Relaxed surfaces of La3Cu3As3Bi (R3c)

Miller indices refer to the conventional cell with roughly a = 13.6 Å, c = 8.1 Å. A slab's termination, or an adsorbate's site, needn't be the most stable one. Unless it was free, the lattice is the bulk crystal's, which may come from another functional.

A (02-21) slab (18 As, 6 Bi, 18 Cu and 18 La atoms), relaxed in r2SCAN with the first 25 atoms held:
60
Lattice="9.6201 0 0 -0.1884 9.6182 0 0 0 29.7799" pbc="T T F"
As 4.043 0.63 11.999
As 0.444 8.864 12.012
La 6.956 9.547 12.344
Cu 2.241 4.688 12.628
Bi 6.183 6.305 12.896
As 7.753 3.014 13.032
Cu 9.453 1.212 13.727
La 4.645 3.332 13.721
La 9.408 5.736 13.721
Cu 4.552 8.426 13.678
As 1.544 2.974 14.416
As 2.861 6.411 14.404
La 2.099 9.498 14.748
Cu 6.954 4.689 15.032
Bi 8.494 8.662 15.3
As 5.361 0.549 15.436
Cu 3.526 2.213 16.131
La 8.05 2.257 16.125
Cu 1.026 7.073 16.082
La 5.551 7.066 16.126
As 5.254 3.958 16.82
As 8.665 5.343 16.808
La 2.146 4.641 17.152
Cu 6.863 9.401 17.436
Bi 1.373 1.4 17.704
Bi 2.372 2.428 8.2
As 3.054 7.841 8.235
La 0.282 6.961 8.269
La 5.118 0.449 8.943
Cu 0.079 3.561 9.047
Cu 4.906 6.676 9.166
As 7.055 7.668 9.241
Cu 1.66 9.551 9.169
As 7.871 1.846 9.533
Cu 8.872 9.409 9.795
Bi 3.989 4.08 10.312
La 7.22 4.674 10.302
As 0.564 5.359 10.737
Cu 8.547 7.195 11.148
Cu 5.913 2.266 11.24
La 1.128 2.154 11.302
La 2.975 7.323 11.298
As 2.718 7.666 17.894
La 4.608 0.888 18.443
La 9.231 7.979 18.529
Cu 9.394 3.39 18.563
Cu 4.375 5.914 18.627
As 6.125 7.648 19.084
As 7.686 1.584 19.308
La 6.986 4.699 19.415
Cu 2.023 9.353 19.712
As 0.423 4.952 20.315
Bi 4.019 4.048 20.647
Cu 5.7 2.073 20.732
La 1.33 2.135 21.019
La 2.79 7 21.005
Cu 9.069 6.776 21.217
La 6.827 9.177 21.426
As 4.006 0.354 21.467
As 0.312 8.862 21.578

A (11-20) slab (12 As, 4 Bi, 12 Cu and 12 La atoms), relaxed in r2SCAN:
40
Lattice="8.1664 0 0 2.7221 7.9313 0 0 0 29.3774" pbc="T T F"
Bi 9.476 7.891 7.657
Cu 8.239 2.103 8.119
Cu 2.636 5.707 8.794
As 1.892 3.389 8.871
La 7.711 5.284 9.069
La 4.749 2.137 9.496
As 4.665 5.518 10.125
La 0.394 0.403 10.491
Cu 6.123 7.517 10.658
As 7.149 3.167 11.316
As 8.494 7.172 11.344
La 1.989 4.521 11.883
Cu 4.787 3.562 12.026
As 3.067 1.532 12.139
Cu 0.702 1.955 12.932
La 6.031 6.063 13.018
La 5.991 1.454 13.713
As 3.078 7.405 13.671
Cu 8.852 6.502 13.758
Bi 4.02 3.979 14.701
Bi 8.103 3.979 14.677
Cu 4.769 6.502 15.619
La 1.907 1.454 15.664
As 7.161 7.405 15.706
Cu 4.785 1.955 16.446
La 10.114 6.063 16.359
As 7.15 1.532 17.239
Cu 8.87 3.562 17.351
La 6.072 4.521 17.494
As 4.41 7.172 18.034
As 3.066 3.167 18.061
Cu 10.206 7.517 18.72
La 4.477 0.403 18.886
As 8.748 5.518 19.253
La 8.832 2.137 19.881
La 3.628 5.284 20.309
As 5.976 3.389 20.507
Cu 6.719 5.707 20.583
Cu 4.156 2.103 21.258
Bi 5.393 7.891 21.721

A (02-21) slab (36 As, 12 Bi, 36 Cu and 36 La atoms), relaxed in r2SCAN with the first 52 atoms held:
120
Lattice="9.6201 0 0 0.3768 19.2365 0 0 0 30.0645" pbc="T T F"
As 0.739 5.564 11.999
As 9.042 9.001 12.012
As 0.927 15.182 11.999
As 9.23 18.619 12.012
La 9.597 2.477 12.344
La 9.785 12.095 12.344
Cu 4.831 7.285 12.628
Cu 5.02 16.904 12.628
Bi 6.372 3.313 12.896
Bi 6.56 12.931 12.896
As 3.05 1.808 13.032
As 3.238 11.426 13.032
Cu 1.215 0.143 13.727
La 5.739 0.099 13.721
La 3.429 4.909 13.721
Cu 8.524 4.902 13.678
La 5.928 9.717 13.721
Cu 1.403 9.761 13.727
La 3.617 14.527 13.721
Cu 8.712 14.52 13.678
As 6.542 6.632 14.404
As 3.131 8.016 14.416
As 6.731 16.25 14.404
As 3.32 17.635 14.416
La 9.644 7.333 14.748
La 9.832 16.952 14.748
Cu 4.741 2.574 15.032
Cu 4.929 12.192 15.032
Bi 8.682 0.956 15.3
Bi 8.871 10.575 15.3
As 0.632 4.248 15.436
As 0.82 13.866 15.436
La 2.288 1.525 16.125
La 7.144 3.93 16.126
Cu 2.332 6.05 16.131
Cu 7.24 8.454 16.082
La 2.476 11.144 16.125
La 7.333 13.548 16.126
Cu 2.521 15.668 16.131
Cu 7.428 18.072 16.082
As 5.361 0.851 16.808
As 4.043 4.288 16.82
As 5.549 10.469 16.808
As 4.232 13.906 16.82
La 4.787 7.382 17.152
La 4.975 17 17.152
Cu 9.453 2.572 17.436
Cu 9.642 12.191 17.436
Bi 1.561 8.218 17.704
Bi 1.75 17.836 17.704
As 7.86 6.713 17.84
As 8.048 16.331 17.84
As 8.156 16.071 8.207
Bi 2.737 16.888 8.171
La 7.292 18.842 8.214
As 8.216 6.66 8.4
Bi 2.447 7.151 8.373
La 0.52 4.358 8.862
La 9.031 9.596 8.937
Cu 6.974 4.701 9.012
La 0.741 14.227 8.957
Cu 3.598 9.476 9.059
Cu 9.858 17.518 9.078
Cu 3.954 19.099 9.058
As 7.651 2.443 9.17
Cu 6.828 14.332 9.151
As 1.906 1.71 9.547
As 1.983 11.315 9.503
As 7.968 12.313 9.5
Cu 9.392 0.661 9.668
Cu 0.328 7.064 10.12
La 4.942 11.918 10.234
La 4.735 2.34 10.3
Bi 4.19 5.578 10.348
Bi 4.35 15.186 10.29
As 5.603 9.007 10.669
As 5.726 18.585 10.73
Cu 7.239 0.922 11.106
Cu 2.334 3.674 11.224
Cu 7.382 10.645 11.247
Cu 2.543 13.261 11.21
La 7.32 6.472 11.296
La 7.648 16.127 11.286
La 2.482 18.065 11.282
La 2.523 8.609 11.419
La 1.016 4.976 18.442
La 1.196 14.632 18.442
Cu 3.351 0.186 18.494
Cu 3.598 9.778 18.545
La 8.157 9.828 18.532
La 7.873 0.178 18.642
Cu 6.035 5.141 18.607
Cu 6.208 14.734 18.552
As 7.719 3.343 19.111
As 7.91 12.957 19.108
As 1.665 1.917 19.322
As 1.856 11.506 19.3
La 4.755 2.548 19.37
La 4.956 12.166 19.395
Cu 9.526 7.403 19.701
Cu 9.824 17.051 19.812
As 5.515 18.803 20.004
As 5.165 9.076 20.271
Bi 4.191 5.537 20.633
Bi 4.361 15.161 20.574
Cu 2.187 3.899 20.736
Cu 2.396 13.474 20.707
La 7.189 6.615 20.979
La 2.327 8.238 21.01
La 7.455 16.028 20.985
La 2.707 17.961 21.043
Cu 6.988 9.958 21.244
La 9.279 2.567 21.419
La 9.49 12.199 21.413
As 0.497 5.596 21.47
As 0.75 15.153 21.484
As 9.259 18.826 21.475
As 9.073 9.114 21.57
Cu 6.943 18.747 21.887
Cu 5.297 17.199 22.587

A (21-31) slab (18 As, 6 Bi, 18 Cu and 18 La atoms), relaxed in r2SCAN with the first 20 atoms held:
60
Lattice="8.3855 0 0 0.2162 13.4692 0 0 0 26.7279" pbc="T T F"
Bi 6.164 5.567 11.759
As 1.812 0.95 11.865
La 4.834 2.388 11.871
La 0.874 4.069 12.015
La 7.934 8.394 12.291
La 3.795 11.762 12.291
Cu 7.633 1.628 12.504
Cu 3.552 4.995 12.545
Cu 2.226 9.304 12.849
Cu 6.567 10.949 12.995
As 1.935 6.685 13.561
As 6.221 13.411 13.566
Bi 4.839 8.889 13.728
As 0.609 11.007 13.845
Cu 3.44 0.828 13.854
Cu 7.892 5.912 13.919
As 3.074 3.29 14.412
As 7.267 3.299 14.396
La 0.641 0.637 14.825
La 5.12 5.684 14.969
Bi 0.888 12.362 7.441
As 4.823 7.832 7.766
Cu 2.498 7.357 8.119
Cu 6.781 12.848 8.299
La 8.093 9.476 8.363
La 3.983 10.654 8.367
La 6.099 5.205 8.535
La 2.029 1.625 8.696
Cu 4.842 2.394 8.995
Cu 0.964 4.485 9.127
As 0.425 6.763 9.264
As 4.556 0.013 9.44
Bi 7.439 2.296 9.513
As 3.345 4.274 9.599
Cu 6.136 7.751 9.918
Cu 2.297 12.55 9.918
As 1.825 10.131 10.477
As 6.048 10.117 10.527
La 3.407 7.46 10.868
La 7.98 12.514 11.041
Bi 3.582 12.299 15.622
As 7.497 7.548 15.711
La 1.91 8.81 15.822
La 6.601 10.852 15.937
La 5.31 1.725 16.297
La 1.097 4.765 16.337
Cu 4.906 8.446 16.447
Cu 1.013 11.638 16.471
As 3.511 6.653 17.493
As 7.872 13.37 17.45
Cu 8.169 2.253 17.678
As 6.655 4.185 17.749
Cu 4.245 4.371 17.813
Bi 2.465 2.255 18.05
As 0.9 9.995 18.366
La 6.421 7.098 18.472
Cu 3.075 8.884 18.473
As 5.177 9.922 18.615
Cu 6.376 11.954 18.56
La 2.856 12.111 18.69

A (10-10) slab (18 As, 6 Bi, 18 Cu and 18 La atoms), relaxed in r2SCAN with the first 20 atoms held:
60
Lattice="8.1664 0 0 0 13.7374 0 0 0 26.546" pbc="T T F"
La 7.464 4.167 11.786
La 3.381 9.57 11.786
Bi 1.398 6.869 12.209
Bi 5.481 6.869 12.209
Cu 2.159 4.219 12.622
Cu 6.242 9.518 12.622
As 7.272 0.98 12.785
As 3.189 12.758 12.785
As 4.55 3.443 13.056
As 0.467 10.294 13.056
Cu 4.881 0.968 13.674
Cu 0.798 12.77 13.674
La 2.02 1.717 14.047
La 6.103 12.02 14.047
Cu 6.242 5.187 14.297
Cu 2.159 8.551 14.297
As 0.467 4.423 14.752
La 3.381 5.885 14.76
La 7.464 7.853 14.76
As 4.55 9.314 14.752
Bi 7.264 0.018 7.914
Cu 5.212 1.716 7.876
Cu 1.129 12.021 7.876
Bi 3.181 13.719 7.914
La 0.692 3.037 8.124
La 4.775 10.7 8.124
As 0.931 6.011 8.721
As 5.014 7.727 8.721
Cu 6.671 5.826 8.849
Cu 2.588 7.911 8.849
As 6.049 3.492 9.168
As 1.966 10.245 9.168
La 3.606 5.247 10.097
La 7.69 8.49 10.097
Cu 7.573 1.592 10.307
Cu 3.489 12.146 10.307
La 4.613 1.127 10.74
La 0.53 12.61 10.74
As 1.788 2.52 10.861
As 5.871 11.218 10.861
La 6.135 2.624 15.707
La 2.051 11.114 15.707
Bi 0.098 0.004 16.132
Bi 4.182 13.733 16.132
Cu 0.811 2.6 16.582
Cu 4.894 11.137 16.582
As 5.894 6.047 16.961
As 1.811 7.691 16.961
As 3.131 3.421 17.39
As 7.214 10.316 17.39
Cu 3.507 5.776 17.574
Cu 7.59 7.961 17.574
La 0.433 5.039 17.856
La 4.517 8.699 17.856
La 2.145 0.758 18.542
Cu 5.093 2.463 18.454
Cu 1.01 11.275 18.454
La 6.228 12.98 18.542
As 7.452 2.245 18.738
As 3.369 11.492 18.738

A (10-10) slab (18 As, 6 Bi, 18 Cu and 18 La atoms), relaxed in r2SCAN with the first 20 atoms held:
60
Lattice="8.1664 0 0 0 13.7374 0 0 0 26.546" pbc="T T F"
La 7.464 4.167 11.786
La 3.381 9.57 11.786
Bi 1.398 6.869 12.209
Bi 5.481 6.869 12.209
Cu 2.159 4.219 12.622
Cu 6.242 9.518 12.622
As 7.272 0.98 12.785
As 3.189 12.758 12.785
As 4.55 3.443 13.056
As 0.467 10.294 13.056
Cu 4.881 0.968 13.674
Cu 0.798 12.77 13.674
La 2.02 1.717 14.047
La 6.103 12.02 14.047
Cu 6.242 5.187 14.297
Cu 2.159 8.551 14.297
As 0.467 4.423 14.752
La 3.381 5.885 14.76
La 7.464 7.853 14.76
As 4.55 9.314 14.752
Bi 7.352 0.055 7.891
Cu 5.259 1.712 7.865
Cu 1.176 12.025 7.865
Bi 3.269 13.682 7.891
La 0.672 3.112 8.12
La 4.755 10.626 8.12
As 0.939 6.039 8.686
As 5.023 7.699 8.686
Cu 6.682 5.82 8.83
Cu 2.598 7.918 8.83
As 6.043 3.496 9.169
As 1.959 10.241 9.169
La 3.603 5.254 10.103
La 7.686 8.484 10.103
Cu 7.587 1.59 10.295
Cu 3.504 12.147 10.295
La 4.614 1.133 10.749
La 0.531 12.604 10.749
As 1.788 2.533 10.838
As 5.871 11.204 10.838
La 6.135 2.635 15.72
La 2.051 11.102 15.72
Bi 0.096 0.001 16.132
Bi 4.179 13.736 16.132
Cu 0.824 2.597 16.586
Cu 4.907 11.14 16.586
As 5.897 6.043 16.943
As 1.814 7.695 16.943
As 3.129 3.423 17.365
As 7.212 10.314 17.365
Cu 3.51 5.778 17.566
Cu 7.593 7.959 17.566
La 0.438 5.037 17.861
La 4.521 8.701 17.861
Cu 5.038 2.395 18.446
Cu 0.955 11.343 18.446
La 2.134 0.725 18.552
La 6.217 13.013 18.552
As 7.415 2.251 18.73
As 3.332 11.486 18.73

A (13-41) slab (24 As, 8 Bi, 24 Cu and 24 La atoms), relaxed in r2SCAN with the first 32 atoms held:
80
Lattice="9.6201 0 0 4.4332 15.1164 0 0 0 27.6406" pbc="T T F"
La 2.288 2.521 11.903
As 8.665 8.356 12.118
La 4.41 13.745 12.126
As 5.361 3.374 12.342
As 12.375 10.944 12.338
Cu 3.526 5.173 12.472
La 8.05 5.213 12.452
As 5.254 7.047 12.57
As 7.483 14.601 12.558
Bi 8.682 1.904 12.692
La 11.766 7.8 12.667
La 9.267 11.465 12.891
Cu 4.455 9.457 13.571
As 6.165 11.346 13.663
Cu 11.575 13.169 13.702
Cu 1.215 0.646 13.939
La 5.739 0.654 13.982
Bi 10.993 4.903 14.222
Cu 9.362 7.162 14.288
Cu 7.051 3.284 14.482
La 6.909 8.519 14.962
La 4.598 4.626 15.185
As 13.286 14.353 15.177
As 2.943 1.826 15.398
As 9.982 9.372 15.402
Cu 8.147 11.171 15.531
La 12.672 11.211 15.512
As 7.671 5.483 15.618
As 9.875 13.045 15.629
La 6.768 13.798 15.727
Bi 3.684 7.902 15.752
La 9.455 2.346 15.95
Cu 2.606 6.646 7.664
La 1.716 3.716 8.048
Bi 6.956 8.764 8.091
Cu 5.86 3.906 8.263
Cu 4.741 10.144 8.452
As 4.179 2.349 8.88
La 9.775 7.434 9.113
As 7.79 5.003 9.163
As 5.183 12.493 9.231
As 0.521 1.317 9.313
As 2.948 8.688 9.347
La 11.918 11.616 9.287
La 7.406 14.573 9.31
Bi 8.592 11.129 9.406
Cu 13.343 14.421 9.448
La 4.516 5.912 9.788
La 7.137 1.979 9.927
Cu 9.492 3.549 10.396
Cu 7.138 7.199 10.44
As 1.655 5.255 10.657
Cu 10.513 9.709 10.882
Bi 10.732 14.087 10.913
La 5.699 9.753 11.052
Cu 4.654 1.132 11.197
Cu 6.901 12.426 11.328
As 6.315 2.092 16.599
Cu 4.633 0.263 16.668
Cu 2.21 3.977 16.712
La 10.463 6.524 17.223
Cu 5.698 6.61 17.227
Cu 11.492 9.319 17.357
Bi 6.258 10.889 17.381
La 11.77 14.442 17.825
As 3.904 5.11 18.14
Cu 4.607 12.748 18.144
Cu 6.968 8.57 18.176
As 5.259 14.977 18.309
La 9.411 11.005 18.423
La 7.059 4.306 18.491
As 12.321 11.444 18.534
La 3.071 2.026 18.591
As 10.11 3.903 18.616
Cu 9.397 1.76 18.857
La 4.016 8.635 19.141
Bi 8.677 14.225 19.105
Cu 8.668 7.61 19.612
As 10.772 8.43 19.557
As 6.481 6.932 19.725

A (01-12) slab (18 As, 6 Bi, 18 Cu and 18 La atoms), relaxed in r2SCAN with the first 20 atoms held:
60
Lattice="8.3855 0 0 0 13.7374 0 0 0 26.4036" pbc="T T F"
La 7.717 7.853 11.682
La 3.525 12.754 11.682
As 1.533 10.312 12.235
As 5.725 10.294 12.235
Cu 2.01 7.836 12.749
Cu 6.203 12.77 12.749
Bi 0.43 0 12.841
As 3.138 2.446 12.785
As 7.33 4.423 12.785
Bi 4.623 6.869 12.841
Cu 0.573 2.649 13.695
Cu 4.765 4.219 13.695
La 6.159 1.717 14.025
La 1.966 5.151 14.025
Cu 6.351 8.551 14.239
Cu 2.158 12.056 14.239
La 3.578 9.57 14.579
La 7.771 11.036 14.579
As 0.393 7.848 14.722
As 4.586 12.758 14.722
La 4.653 0.624 8.026
La 0.46 6.245 8.026
As 3.227 3.259 8.456
As 7.42 3.61 8.456
Bi 1.584 0.026 8.838
Bi 5.777 6.843 8.838
As 0.487 9.265 8.898
Cu 6.369 9.46 8.917
Cu 2.176 11.146 8.917
As 4.68 11.341 8.898
Cu 7.508 1.302 9.234
Cu 3.316 5.566 9.234
La 3.472 8.835 10.25
La 7.664 11.771 10.25
Cu 3.494 1.579 10.395
Cu 7.687 5.29 10.395
La 1.039 2.984 10.594
La 5.231 3.884 10.594
As 5.883 0.8 10.902
As 1.69 6.069 10.902
La 2.151 1.058 15.529
La 6.344 5.811 15.529
As 4.333 3.416 15.992
As 0.14 3.452 15.992
Cu 4.879 0.973 16.479
Cu 0.686 5.896 16.479
As 6.014 9.433 16.953
As 1.821 11.173 16.953
Bi 7.573 0.076 17.269
Bi 3.38 6.792 17.269
Cu 3.543 9.41 17.465
Cu 7.735 11.196 17.465
La 0.528 8.422 17.743
La 4.72 12.185 17.743
Cu 6.027 7.328 18.093
Cu 1.835 13.278 18.093
La 6.301 2.918 18.17
La 2.109 3.951 18.17
As 3.502 1.178 18.578
As 7.694 5.691 18.578

A (12-32) slab (24 As, 8 Bi, 24 Cu and 24 La atoms), relaxed in r2SCAN with the first 32 atoms held:
80
Lattice="9.6201 0 0 -4.6216 15.2987 0 0 0 27.4665" pbc="T T F"
La 4.833 1.969 11.819
La 2.476 5.568 11.93
As -2.943 11.357 12.045
Bi 8.059 1.001 12.081
Bi 0.938 8.65 12.081
Cu 1.284 14.546 12.323
La -3.24 14.525 12.363
As 5.577 5.01 12.477
As 3.266 12.675 12.469
La 0.165 11.901 12.575
As 1.76 2.387 12.683
La -2.288 7.851 12.685
As 4.259 8.277 13.545
Cu 2.569 10.418 13.489
Cu 0.167 6.445 13.601
Cu 3.595 3.749 13.866
La -0.929 3.793 13.874
As -0.444 14.614 14.198
Cu 0.069 1.031 14.341
Cu -2.144 12.685 14.292
La 5.022 11.099 14.842
La 2.664 14.699 14.953
Bi 5.748 2.483 15.104
As 1.867 5.189 15.068
Bi -1.373 10.132 15.104
Cu 6.095 8.378 15.346
La 1.57 8.358 15.386
As -1.544 6.507 15.492
As -3.855 14.141 15.499
La 4.975 5.733 15.598
La 2.522 1.683 15.708
As 1.949 11.518 15.706
La 4.092 1.022 8.063
Cu 8.257 0.772 8.321
As 4.115 11.561 8.341
Cu 2.349 9.946 8.547
Bi 3.222 7.262 8.69
Cu -0.262 13.257 8.705
La -2.667 11.448 8.767
Bi -3.703 14.77 8.796
As 6.652 2.351 8.878
La -0.068 7.939 9.108
As 0.35 10.992 9.226
Cu 1.479 5.316 9.316
La 5.797 5.268 9.298
As 3.086 3.465 9.368
La 2.463 13.652 9.588
As 6.605 8.428 9.69
La 0.129 2.682 9.909
Cu 2.45 1.184 10.436
Cu 5.004 12.591 10.557
As -0.51 14.578 10.616
As -0.628 5.431 10.862
Cu -1.283 9.929 10.855
La 3.981 9.884 10.894
Cu 7.255 3.604 11.2
Cu 4.878 7.163 11.243
As -0.579 2.292 16.503
Cu 7.427 4.241 16.457
Cu 5.007 0.323 16.649
La -0.638 12.978 16.873
As 4.574 8.533 17.147
Cu 0.183 10.168 17.242
Cu 3.724 12.749 17.159
La 0.406 5.094 17.743
Cu 2.963 7.049 17.984
Cu 4.908 10.648 17.953
As 2.129 14.457 18.001
La -2.086 8.388 18.174
La -4.473 15.254 18.27
La 6.066 2.385 18.437
As 0.909 8.097 18.407
As 3.261 0.228 18.474
Cu 2.466 2.399 18.582
As 7.015 5.216 18.613
Bi 3.637 4.636 18.756
La 2.15 10.901 19.061
As -0.804 11.164 19.286
Cu -2.045 13.285 19.324
Bi 5.102 12.39 19.784
